Relaxed point defects in AsTeS2 (P1)

Each is one defect in a periodic cell, named by the atoms that it adds and removes. Nearby atoms may have rearranged, and its site needn't be the most stable one. Unless it was free, the lattice is the bulk crystal's, which may come from another functional.

One Te vacancy (As16S32Te15), relaxed in r2SCAN+rVV10:
63
Lattice="-3.5663 -11.4569 -0.2908 3.8269 -17.7503 7.8689 -14.8709 -16.2962 8.2455" pbc="T T T"
S -0.689 -5.34 1.521
S -3.862 -11.419 2.111
Te -4.275 -13.716 2.936
Te -2.832 -16.952 3.168
Te -7.581 -16.861 3.261
Te -3.112 -19.692 3.438
Te -8.724 -13.54 3.669
Te -4.18 -8.135 3.83
S -5.299 -13.076 4.988
S -0.558 -14.208 5.29
S -4.475 -19.692 5.409
S 0.216 -20.165 5.503
S -9.192 -19.539 5.455
S -9.962 -13.433 5.722
S -6.383 -22.678 6.054
S -1.843 -23.399 6.24
As -7.231 -24.771 6.292
S -11.203 -22.597 6.5
S -2.152 -17.467 6.483
S -6.97 -17.122 6.525
S -11.646 -16.751 6.528
As -2.757 -25.415 6.805
As -12.262 -18.906 6.969
As -11.982 -24.669 7.091
As -2.985 -19.497 7.108
As 1.699 -20.02 7.248
As -7.752 -19.177 7.178
As -3.996 -28.704 7.673
As -4.798 -22.613 7.692
As -0.148 -23.25 7.773
As -9.358 -22.411 7.848
As -5.195 -16.828 7.944
S -8.686 -24.578 8.045
As -14.158 -22.002 8.02
As -9.92 -16.476 8.015
S 0.4 -25.429 8.236
S -4.515 -24.833 8.156
As -17.866 -27.878 8.289
S -13.625 -24.144 8.59
S -4.653 -18.946 8.578
S -9.439 -18.621 8.629
S 0.01 -19.374 8.653
S -13.632 -18.575 8.775
S -5.447 -28.203 9.342
S -10.137 -27.83 9.401
S -6.257 -22.233 9.397
S -14.835 -27.415 9.483
S -1.599 -22.954 9.475
S -10.698 -22.215 9.673
Te -8.484 -34.098 11.064
Te -12.884 -33.838 11.35
Te -4.237 -28.597 11.377
Te -8.842 -28.23 11.389
Te -13.48 -27.836 11.423
Te -5.384 -25.376 11.542
Te -9.441 -30.924 11.585
Te -13.975 -30.537 11.629
Te -13.377 -36.535 11.729
S -10.135 -36.781 13.344
S -10.764 -30.865 13.585
S -12.073 -40.037 14.435
As -12.81 -42.143 14.971
S -12.25 -34.321 14.982
